Relaxed structures from a DFT study of an O vacancy near the interface of monoclinic HfO2(001) on amorphous SiO2

They can include metastable forms and reference structures, such as a clean host or a free molecule. Learned potentials proposed many of the starting structures, and made any amorphous part.

A periodic cell (Hf50O177Si39, charge -2), relaxed in HSE06:
266
Lattice="11.4649 0 0 0.1224 11.5557 0 0 0 26.6217" pbc="T T T"
O 10.516 1.826 0.121
O 0.534 4.086 0.071
O 2.867 8.656 0.09
O 7.932 8.811 0.088
O 3.467 11.337 0.09
O 1.178 6.74 0.216
O 6.179 4.169 0.324
O 2.784 2.312 0.51
O 9.622 5.307 0.5
O 0.578 9.314 0.524
O 7.463 0.254 0.621
Hf 5.695 11.408 0.688
O 5.43 7.03 0.763
Hf 3.523 6.79 0.971
Hf 9.985 9.02 0.986
Hf 0.79 2.24 1.253
Hf 7.769 4.491 1.282
Hf 9.121 0.8 1.433
Hf 4.739 3.205 1.415
Hf 0.118 5.592 1.607
Hf 2.404 10.109 1.567
Hf 6.802 7.994 1.688
O 1.198 0.327 1.78
O 8.319 2.689 1.824
O 3.616 4.907 1.756
O 5.843 9.739 1.879
O 10.609 7.353 1.997
O 5.463 1.447 2.359
O 10.12 10.694 2.397
O 7.732 6.177 2.47
O 0.897 3.784 2.56
O 3.275 8.361 2.56
O 8.602 8.679 2.707
O 10.819 1.749 2.75
O 6.298 4.016 2.84
O 1.674 6.274 2.813
O 3.847 10.969 2.791
O 3.542 2.865 3.232
O 10.306 5.121 3.224
O 8.139 0.571 3.29
O 1.243 9.751 3.267
O 5.879 7.592 3.495
Hf 0.208 0.012 3.679
Hf 7.135 2.299 3.727
Hf 2.605 4.626 3.722
Hf 9.473 6.982 3.725
Hf 4.824 9.361 3.765
Hf 3.956 1.064 4.059
Hf 1.759 7.94 4.147
Hf 8.648 10.307 4.119
Hf 10.84 3.363 4.197
Hf 6.298 5.695 4.21
O 1.923 0.807 4.411
O 6.636 10.055 4.448
O 8.839 3.052 4.52
O 4.305 5.396 4.48
O 11.209 7.573 4.55
O 5.848 1.335 5.041
O 10.53 10.575 5.046
O 1.299 3.655 5.112
O 8.207 5.949 5.124
O 3.625 8.277 5.147
O 11.142 1.486 5.346
O 8.935 8.405 5.347
O 4.367 10.746 5.347
O 6.592 3.796 5.4
O 2.051 6.092 5.407
O 3.58 2.053 5.917
O 1.34 8.991 5.9
O 8.26 11.309 5.924
O 10.482 4.387 5.973
O 5.935 6.592 6.058
Hf 1.574 1.76 6.32
Hf 10.83 8.634 6.347
Hf 6.259 10.981 6.317
Hf 8.457 4.076 6.391
Hf 3.901 6.343 6.413
Hf 9.879 0.435 6.746
Hf 5.287 2.792 6.773
Hf 0.767 5.077 6.839
Hf 7.672 7.37 6.815
Hf 3.082 9.676 6.752
O 2.122 11.473 7.039
O 8.949 2.253 7.139
O 6.672 9.137 7.07
O 4.341 4.54 7.151
O 11.285 6.868 7.214
O 10.855 10.283 7.646
O 6.176 1.055 7.673
O 1.596 3.343 7.731
O 3.974 7.972 7.74
O 8.545 5.668 7.787
O 4.754 10.537 7.937
O 0.069 1.277 7.958
O 6.996 3.631 8.007
O 2.415 5.912 8.031
O 9.324 8.222 7.979
O 8.802 0.102 8.517
O 1.966 9.339 8.461
O 4.272 2.456 8.59
O 11.135 4.739 8.647
O 6.682 7.093 8.685
Hf 7.874 1.889 8.926
Hf 1.067 11.121 8.893
Hf 5.626 8.828 8.959
Hf 3.295 4.214 9.121
Hf 10.193 6.555 9.075
Hf 4.686 0.606 9.325
Hf 0.116 2.898 9.392
Hf 2.464 7.581 9.439
Hf 9.35 9.822 9.37
Hf 7.044 5.253 9.518
O 2.693 0.261 9.673
O 7.351 9.603 9.688
O 5.04 5.05 9.761
O 9.596 2.433 9.871
O 0.442 7.229 9.874
O 11.228 10.148 10.216
O 6.574 0.866 10.277
O 1.962 3.11 10.316
O 4.377 7.836 10.353
O 7.285 3.312 10.545
O 8.982 5.422 10.463
O 5.131 10.273 10.532
O 0.446 0.969 10.562
O 2.556 5.872 10.642
O 9.596 7.995 10.63
O 4.304 1.62 11.12
O 2.088 8.871 11.059
O 8.947 10.958 11.141
O 11.257 3.767 11.282
O 6.692 6.002 11.481
Hf 2.3 1.171 11.558
Hf 9.23 3.635 11.613
Hf 4.52 5.745 11.642
Hf 7.041 10.454 11.602
Hf 0.089 8.305 11.698
Hf 6.115 2.222 11.834
Hf 10.729 11.538 11.845
Hf 3.843 9.396 11.879
Hf 1.67 4.541 11.959
Hf 8.367 6.975 12.287
O 7.489 8.72 12.291
O 3.024 11.097 12.352
O 5.045 3.82 12.707
O 9.631 1.602 12.837
O 10.981 9.862 12.756
O 7.18 0.67 12.905
O 2.512 2.798 12.921
O 10.418 6.978 12.916
O 1.375 7.327 12.934
O 4.027 7.683 13.021
O 7.628 3.065 13.056
O 5.47 10.448 13.115
O 0.679 0.64 13.179
O 9.532 4.769 13.167
O 3.064 5.44 13.334
Si 3.966 2.995 13.605
Si 10.965 5.481 13.632
O 4.76 1.518 13.667
Si 8.241 1.695 13.656
Si 2.713 6.989 13.703
O 8 6.854 14.254
Si 5.169 11.535 14.262
O 1.635 9.858 14.362
Si 0.839 11.295 14.506
O 3.789 3.421 15.118
O 3.956 10.974 15.133
O 10.824 11.003 15.156
O 8.188 1.675 15.285
O 10.894 5.343 15.337
O 2.504 7.486 15.252
O 6.151 0.204 15.42
O 9.06 8.961 15.464
Si 1.681 8.831 15.623
O 1.557 0.48 15.715
Si 8.302 7.519 15.657
O 0.135 8.615 16.012
Si 10.382 9.689 16.003
Si 6.88 1.376 16.233
Si 2.915 11.175 16.325
O 5.98 2.728 16.426
Si 4.599 3.592 16.482
O 6.926 7.779 16.459
O 4.78 5.184 16.685
O 9.144 6.621 16.731
Si 10.468 5.711 16.845
O 2.422 9.695 16.801
O 3.479 0.416 17.545
O 10.117 10.178 17.512
O 3.592 3.069 17.625
O 0.198 6.548 17.555
O 4.663 7.729 17.603
O 7.205 0.8 17.715
Si 4.239 6.179 17.846
Si 6.185 8.296 17.764
O 6.422 9.882 17.859
O 10.204 4.534 18.014
O 2.67 6.048 18.107
Si 3.126 1.745 18.395
O 1.546 1.736 18.69
Si 7.062 11.091 18.715
Si 1.233 6.345 18.752
Si 10.067 10.554 19.058
O 5.005 5.656 19.169
O 6.692 7.69 19.198
O 10.81 0.33 19.332
O 8.49 10.747 19.423
Si 10.758 4.319 19.549
O 3.988 1.733 19.744
O 0.704 5.116 19.665
O 1.31 7.668 19.659
Si 0.413 1.436 19.803
O 10.754 9.384 19.95
O 5.944 11.364 19.852
O 11.024 2.785 19.963
Si 6.141 6.411 20.01
O 7.35 5.397 20.268
Si 0.73 8.887 20.508
O 1.845 10.073 20.459
Si 4.839 0.763 20.696
O 9.776 4.838 20.744
O 1.19 0.953 21.163
O 5.442 6.786 21.431
O 5.87 1.673 21.532
Si 8.348 4.986 21.462
Si 2.212 11.203 21.572
O 3.817 11.513 21.554
O 5.239 4.162 21.974
O 7.776 3.579 22.105
O 0.552 8.461 22.065
Si 6.278 2.982 22.366
Si 5.049 5.673 22.538
O 8.329 6.184 22.585
O 1.725 10.593 23.013
O 3.568 5.809 23.107
Si 0.747 9.328 23.415
O 6.055 5.836 23.788
O 6.09 2.478 23.902
Si 7.447 6.614 23.905
O 10.777 9.828 23.932
O 7.15 8.171 24.199
O 10.138 0.705 24.345
O 11.24 2.986 24.439
O 1.745 4.631 24.377
O 8.287 10.408 24.487
O 3.553 1.454 24.595
Si 3.243 5.173 24.572
O 1.326 8.413 24.607
O 10.769 5.515 24.761
Si 9.81 10.767 24.805
Si 4.839 2.441 24.911
O 4.194 3.908 24.929
Si 0.36 4.351 25.085
Si 11.108 1.608 25.226
O 8.207 6.029 25.202
Si 7.281 9.4 25.28
O 1.148 1.067 25.655
O 3.444 6.229 25.71
O 5.957 10.192 25.702
Si 9.712 6.222 25.757
Si 2.778 1.108 25.985
O 10.157 7.729 25.998
Si 1.369 8.223 26.209
O 5.234 1.843 26.377
O 9.974 10.753 26.414

A periodic cell (Hf100O355Si78, charge +2), relaxed in HSE06:
533
Lattice="11.5873 11.5557 0 -11.3424 11.5557 0 0 0 26.6217" pbc="T T T"
O 0.545 4.082 0.047
O -0.965 1.838 0.104
O 2.887 8.645 0.086
O -3.525 8.827 0.095
O 7.948 8.853 0.116
O -8.013 11.321 0.089
O 3.453 11.32 0.1
O -0.847 13.374 0.102
O 0.636 15.628 0.058
O 3.003 20.192 0.095
O 1.206 6.73 0.219
O 1.295 18.289 0.217
O -5.208 15.705 0.301
O 6.277 15.7 0.312
O -1.818 5.289 0.529
O 0.596 9.301 0.514
O 2.904 13.848 0.516
O -8.556 13.852 0.508
O 0.715 20.862 0.504
O -3.885 11.812 0.613
O 7.584 11.818 0.624
O -1.699 16.849 0.55
O 5.477 7.017 0.746
Hf -5.774 11.401 0.652
Hf 5.696 11.407 0.664
O -6.017 7.008 0.77
Hf 3.567 6.784 0.91
Hf -1.466 9.014 0.962
Hf 3.66 18.334 0.962
Hf -1.339 20.576 0.969
Hf 0.788 2.234 1.215
Hf -3.708 4.489 1.244
Hf 0.904 13.789 1.215
Hf -3.603 16.055 1.232
Hf -2.222 12.351 1.397
Hf 9.251 12.351 1.404
Hf -6.631 14.746 1.375
Hf 4.844 14.746 1.387
Hf -9.061 10.1 1.544
Hf 2.407 10.097 1.55
Hf 0.133 5.585 1.579
Hf 0.248 17.143 1.585
Hf -4.649 7.997 1.664
Hf 6.827 8.004 1.675
O 3.606 4.914 1.753
O -10.149 11.872 1.779
O 1.313 11.868 1.779
O 8.433 14.246 1.823
O -3.042 14.252 1.804
O 3.735 16.452 1.769
O -5.621 9.733 1.879
O 5.845 9.737 1.888
O -0.835 7.352 2.002
O -0.711 18.916 2.012
O -1.341 10.698 2.395
O 10.127 10.697 2.402
O -5.877 13.013 2.359
O 5.593 13.009 2.371
O 0.906 3.777 2.54
O -3.721 6.172 2.458
O 1.03 15.334 2.543
O -3.598 17.729 2.463
O -8.184 8.363 2.571
O 3.282 8.352 2.567
O -0.641 1.749 2.741
O -2.851 8.674 2.706
O 8.616 8.677 2.726
O -0.524 13.308 2.734
O 1.654 6.269 2.844
O -7.618 10.965 2.786
O 3.845 10.962 2.797
O -5.045 15.588 2.819
O 6.426 15.58 2.829
O 1.803 17.831 2.823
O -1.142 5.116 3.232
O -7.808 14.412 3.217
O 3.664 14.408 3.234
O -1.01 16.682 3.241
O 1.247 9.739 3.277
O -3.201 12.123 3.278
O 8.266 12.118 3.289
O 1.364 21.295 3.267
O -5.574 7.588 3.492
O 5.888 7.588 3.49
Hf -11.131 11.555 3.647
Hf 0.334 11.558 3.641
Hf 2.623 4.625 3.682
Hf -1.976 6.971 3.691
Hf -6.634 9.351 3.737
Hf 4.832 9.351 3.742
Hf 7.261 13.846 3.681
Hf -4.2 13.856 3.668
Hf 2.74 16.173 3.691
Hf -1.848 18.53 3.706
Hf -7.372 12.613 4.013
Hf 4.087 12.61 4.028
Hf -0.609 3.355 4.147
Hf 1.765 7.934 4.124
Hf -2.805 10.306 4.08
Hf 8.662 10.306 4.097
Hf -0.488 14.914 4.147
Hf 1.886 19.492 4.125
Hf -5.155 5.694 4.165
Hf -5.026 17.253 4.163
O -9.408 12.35 4.409
O 2.051 12.354 4.411
O -2.61 3.034 4.518
O 4.319 5.402 4.478
O -4.816 10.043 4.45
O 6.651 10.04 4.465
O -2.493 14.604 4.503
O 4.438 16.953 4.48
O -0.246 7.572 4.56
O -0.121 19.123 4.574
O -0.926 10.551 5.043
O -5.483 12.879 5.031
O 5.978 12.873 5.044
O 1.303 3.643 5.1
O -3.253 5.933 5.114
O 10.537 10.561 5.051
O 1.42 15.195 5.104
O -3.132 17.496 5.119
O -7.829 8.256 5.158
O 3.639 8.253 5.164
O -0.312 1.47 5.347
O -2.527 8.39 5.349
O -7.092 10.726 5.348
O -0.2 13.027 5.33
O 2.066 6.075 5.423
O 4.371 10.719 5.358
O -4.744 15.342 5.379
O 6.723 15.334 5.389
O 2.181 17.636 5.416
O -2.394 19.948 5.38
O 1.363 8.962 5.94
O -3.188 11.305 5.917
O 8.278 11.307 5.94
O -7.748 13.614 5.889
O 3.711 13.598 5.909
O 1.481 20.538 5.919
O -0.964 4.383 5.965
O -5.514 6.595 6.049
O -0.851 15.944 5.957
O 5.955 6.603 6.051
Hf 1.6 1.741 6.266
Hf -2.985 4.058 6.331
Hf -0.624 8.642 6.311
Hf -5.186 10.971 6.279
Hf 6.277 10.971 6.293
Hf 1.708 13.303 6.272
Hf -2.865 15.626 6.33
Hf -0.493 20.188 6.338
Hf 3.933 6.376 6.36
Hf 4.044 17.916 6.366
Hf -8.364 9.662 6.732
Hf 3.104 9.666 6.744
Hf -1.449 11.995 6.692
Hf 10.018 11.986 6.708
Hf -6.022 14.307 6.693
Hf 5.432 14.308 6.712
Hf 0.785 5.056 6.765
Hf -3.773 7.357 6.765
Hf 0.884 16.632 6.78
Hf -3.646 18.916 6.787
O 2.114 11.443 7.033
O -9.34 11.455 7.045
O 4.364 4.541 7.134
O -4.758 9.131 7.096
O 6.705 9.131 7.109
O -2.389 13.805 7.131
O 4.475 16.088 7.136
O -0.15 6.849 7.211
O 9.102 13.809 7.161
O -0.037 18.423 7.241
O -0.598 10.299 7.636
O -0.472 21.851 7.649
O 1.65 3.357 7.713
O -5.146 12.616 7.657
O 6.34 12.615 7.672
O 1.761 14.921 7.713
O -2.895 5.658 7.763
O -7.473 7.968 7.761
O 3.993 7.965 7.774
O -2.782 17.221 7.771
O -6.687 10.528 7.931
O 4.78 10.531 7.937
O 0.211 12.863 7.942
O 0.098 1.315 7.969
O 2.447 5.922 8.048
O -2.107 8.21 7.987
O -4.336 15.194 7.988
O 7.134 15.179 7.996
O 2.563 17.48 8.039
O -1.995 19.763 8.043
O -2.534 11.658 8.509
O -7.08 13.988 8.521
O 4.399 13.99 8.54
O 2.122 20.866 8.508
O -0.306 4.7 8.65
O 2.028 9.324 8.556
O 8.971 11.672 8.551
O -0.199 16.274 8.62
O -4.801 7.038 8.67
O 6.659 7.045 8.692
Hf 3.339 4.209 8.928
Hf -5.81 8.811 8.92
Hf 5.663 8.816 8.939
Hf -10.385 11.113 8.868
Hf 1.078 11.136 8.86
Hf -3.449 13.445 8.893
Hf 8.03 13.441 8.911
Hf -1.22 6.511 8.979
Hf 3.418 15.755 8.957
Hf -1.12 18.078 9.066
Hf -2.088 9.865 9.308
Hf -6.652 12.156 9.277
Hf 4.819 12.16 9.284
Hf 0.142 2.87 9.361
Hf -4.408 5.198 9.401
Hf 2.486 7.56 9.437
Hf 9.375 9.842 9.364
Hf 0.262 14.461 9.368
Hf -4.245 16.767 9.418
Hf 2.595 19.114 9.441
O 2.815 11.854 9.64
O -4.07 9.518 9.726
O 7.384 9.568 9.724
O -8.652 11.818 9.673
O 5.192 16.438 9.843
O -1.824 2.528 9.923
O 0.51 7.107 9.914
O -1.726 14.003 9.869
O -6.263 16.47 9.867
O 0.638 18.668 9.927
O -0.21 10.12 10.185
O -0.092 21.716 10.211
O 1.979 3.239 10.306
O -4.775 12.395 10.259
O 6.705 12.418 10.264
O 2.123 14.729 10.309
O -2.53 5.458 10.416
O -7.059 7.739 10.382
O 4.415 7.739 10.408
O -2.401 16.943 10.399
O -6.327 10.223 10.507
O 5.12 10.219 10.525
O 0.571 12.548 10.54
O -4.035 14.856 10.527
O 0.452 1.027 10.563
O 2.824 5.605 10.645
O -1.789 7.954 10.621
O 7.464 14.874 10.557
O 2.935 17.149 10.635
O -1.655 19.48 10.744
O -2.498 10.93 11.129
O -7.055 13.21 11.052
O 4.435 13.166 11.08
O 2.225 20.381 11.114
O 2.09 8.694 11.204
O 8.96 10.956 11.159
O -0.112 15.43 11.253
O -4.799 6.135 11.438
O -0.222 3.956 11.492
Hf -9.029 12.731 11.539
Hf 2.433 12.763 11.515
O -4.642 17.675 11.548
Hf -2.274 3.65 11.648
Hf 4.731 5.916 11.641
Hf -4.409 10.452 11.589
Hf 7.049 10.46 11.601
Hf -2.145 15.194 11.584
Hf 4.781 17.468 11.607
Hf 0.111 8.257 11.692
Hf 0.234 19.791 11.725
Hf -0.717 11.546 11.819
Hf 10.749 11.523 11.843
Hf -5.235 13.757 11.791
Hf 6.236 13.761 11.803
Hf 1.623 4.58 11.908
Hf -7.612 9.437 11.89
Hf 3.864 9.425 11.927
Hf -3.041 7.063 11.965
Hf 1.651 16.137 12.042
O -8.436 11.119 12.344
O 2.966 11.076 12.262
O -3.966 8.703 12.364
O 7.483 8.752 12.365
Hf -2.928 18.596 12.404
O -6.379 15.424 12.511
O 5.124 15.417 12.495
O 1.577 18.409 12.579
O 1.243 6.638 12.691
O -0.426 9.843 12.679
O -0.335 21.383 12.713
O 2.483 2.884 12.844
O -1.721 13.204 12.783
O 9.75 13.229 12.809
O 2.656 14.437 12.847
O -4.15 12.225 12.86
O 7.309 12.233 12.888
O 3.888 7.589 12.984
O -7.467 7.68 12.991
O -3.75 14.623 13.032
O -2.295 5.119 13.082
O -1.192 7.253 13.142
O -6.001 10.494 13.075
O 5.426 10.5 13.091
O 0.814 12.196 13.149
O 7.746 14.635 13.063
O -2.015 16.499 13.097
O -10.646 12.196 13.152
O -0.861 18.613 13.185
O 3.135 5.281 13.325
O 3.392 16.925 13.276
Si -7.392 14.648 13.55
Si 2.601 6.79 13.611
O -6.597 13.143 13.572
O 4.897 13.161 13.6
Si -3.108 13.258 13.632
Si 4.104 14.672 13.552
Si 2.827 18.42 13.599
Si 8.359 13.25 13.66
O 0.571 16.316 13.66
Si -0.776 17.123 13.96
Si -1.694 6.103 14.206
Si -6.318 11.599 14.22
Si 5.146 11.614 14.24
O 1.575 9.782 14.271
O 1.723 21.367 14.27
O -3.248 18.515 14.379
Si -10.633 11.271 14.472
Si 0.813 11.256 14.454
O -3.053 6.817 14.766
O -0.704 10.999 15.028
O 3.885 11.073 15.042
O 2.227 7.364 15.07
O -7.539 11.033 15.064
O 10.79 11.025 15.059
O -7.518 14.993 15.076
O 4.008 15.069 15.069
O 2.423 18.956 15.069
O -3.147 13.234 15.252
O 8.305 13.227 15.278
O -5.211 11.818 15.36
O 6.243 11.794 15.395
O -0.888 5.46 15.459
Si 1.738 20.352 15.547
Si 1.601 8.781 15.558
O 8.973 9.126 15.604
O -0.946 16.919 15.559
O 1.599 11.912 15.729
O -9.816 11.959 15.712
Si -3.095 19.227 15.8
O -2.5 9.168 15.853
O 0.059 8.662 16.023
O 0.196 20.214 15.976
Si -0.977 21.348 16.039
Si -3.066 7.682 16.144
Si -1.061 9.852 16.115
Si -4.458 12.95 16.216
Si -8.552 11.121 16.303
Si 2.892 11.109 16.3
Si 6.998 12.927 16.251
O 6.785 7.853 16.435
O -5.35 14.303 16.402
O 6.106 14.278 16.444
Si -6.754 15.123 16.485
Si 4.713 15.121 16.511
O 4.726 5.157 16.708
O -4.556 7.693 16.666
O -8.999 9.596 16.681
O 2.49 9.566 16.666
O 4.911 16.692 16.807
O -2.295 18.445 16.999
Si -0.953 5.798 17.098
Si -1.075 17.396 17.103
O -2.128 6.904 17.212
O 0.472 6.413 17.499
O 10.279 10.375 17.523
O 3.635 14.501 17.528
O -6.874 7.713 17.63
O -1.033 10.505 17.565
O -7.904 11.88 17.555
O 3.539 11.862 17.552
O -7.786 14.522 17.555
O 0.296 18.117 17.563
O 4.632 7.677 17.724
O -4.14 12.341 17.675
O 7.332 12.33 17.707
Si 6.134 8.315 17.822
O -5.128 9.908 17.824
Si -5.395 8.329 17.885
O 6.351 9.902 17.888
Si 4.334 17.711 17.931
Si 4.33 6.099 17.968
O 2.756 17.564 18.094
O -1.235 4.6 18.176
O -1.301 16.259 18.278
O 2.807 5.91 18.401
Si -8.23 13.23 18.398
Si 3.2 13.214 18.388
O 1.542 1.686 18.729
Si -4.412 11.084 18.687
Si 7.061 11.081 18.737
O 1.632 13.192 18.733
Si 1.349 17.948 18.767
Si 1.346 6.346 18.863
O 5.273 5.55 19.148
Si -1.354 10.638 19.133
Si 10.102 10.616 19.097
O 6.75 7.718 19.21
O -4.902 7.807 19.34
O -2.969 10.673 19.31
O 5.088 17.268 19.282
O 8.504 10.71 19.384
O 10.889 11.962 19.497
O 1.363 7.767 19.595
O -0.623 11.97 19.642
O 1.492 19.308 19.602
Si -0.676 4.373 19.726
O 4.119 13.246 19.694
O -7.319 13.253 19.709
Si -0.574 15.964 19.736
O 0.824 16.778 19.742
O 0.68 5.247 19.835
Si 0.445 1.462 19.904
O -0.698 9.389 19.93
O -5.477 11.359 19.862
O 5.981 11.371 19.895
Si 0.547 13.037 19.932
O -0.548 20.966 19.927
Si 6.282 6.418 20.048
O -0.239 14.426 20.024
O -0.34 2.851 20.079
Si -5.365 6.476 20.128
O -4.108 5.504 20.332
O -3.802 17.056 20.384
Si 0.756 8.939 20.501
O -9.59 10.13 20.47
O 1.825 10.163 20.471
Si 0.894 20.49 20.497
Si -6.463 12.32 20.701
Si 4.967 12.323 20.703
O -1.703 4.861 20.87
O -1.446 16.412 21.025
O -10.09 12.545 21.244
O 1.373 12.591 21.272
O 5.478 6.78 21.418
Si -3.15 5.021 21.539
O -5.425 13.249 21.504
O 5.972 13.271 21.518
O -6.039 6.829 21.555
Si -9.201 11.222 21.616
Si 2.233 11.244 21.624
O -7.596 11.529 21.583
O 3.84 11.527 21.583
Si -2.918 16.567 21.635
O 0.589 8.471 22.044
O -6.068 15.723 21.959
O 5.337 15.746 21.998
O 0.708 20.036 22.044
O 7.865 15.155 22.126
O -3.541 15.148 22.186
Si -5.042 14.541 22.373
Si 6.371 14.558 22.376
Si 5.062 5.673 22.522
Si 5.141 17.234 22.612
O -3.167 6.176 22.695
O -2.974 17.73 22.781
O -9.692 10.582 23.042
O 1.744 10.591 23.045
O 3.568 5.794 23.063
O 3.649 17.361 23.141
Si 0.768 9.316 23.41
Si 0.902 20.876 23.41
O -5.325 17.384 23.817
O -5.456 5.797 23.883
O -0.673 9.792 23.94
O -5.272 14.015 23.897
O 6.182 14.037 23.907
Si -4.07 6.584 23.995
Si -3.941 18.147 24.026
O -0.528 21.373 23.952
O -4.356 8.146 24.249
O 1.717 4.688 24.349
O 7.121 8.153 24.276
O -1.2 12.232 24.324
O 10.261 12.253 24.332
O -0.209 2.978 24.413
O -0.122 14.524 24.419
O 1.808 16.219 24.378
Si 3.235 5.167 24.527
O -3.172 10.383 24.477
O 8.305 10.391 24.486
O 1.342 8.386 24.598
O -7.81 12.977 24.58
O 3.659 12.97 24.592
Si 3.317 16.706 24.587
O 1.467 19.936 24.595
O -0.747 5.488 24.759
Si -1.647 10.742 24.787
Si 9.828 10.758 24.796
O -0.665 17.033 24.771
Si -6.531 13.976 24.885
Si 4.93 13.976 24.903
O -7.198 15.433 24.912
O 4.245 15.425 24.955
Si 0.348 4.354 25.058
Si 0.429 15.897 25.07
Si -0.365 1.61 25.206
Si -0.249 13.149 25.204
O -3.311 6.017 25.313
Si -4.185 9.396 25.277
Si 7.291 9.412 25.293
O -3.229 17.571 25.374
O 3.473 6.217 25.675
O -5.51 10.19 25.701
O 5.962 10.203 25.707
O -10.209 12.63 25.682
O 1.255 12.629 25.679
O 3.555 17.75 25.735
Si -1.771 6.199 25.777
Si -1.671 17.756 25.798
O -1.31 7.704 26.013
Si -8.572 12.647 25.973
Si 2.89 12.644 25.983
O -1.21 19.262 26.017
Si 1.388 8.21 26.195
Si 1.507 19.763 26.192
O -1.49 10.745 26.406
O 9.982 10.761 26.416
O -6.135 13.375 26.36
O 5.334 13.375 26.373
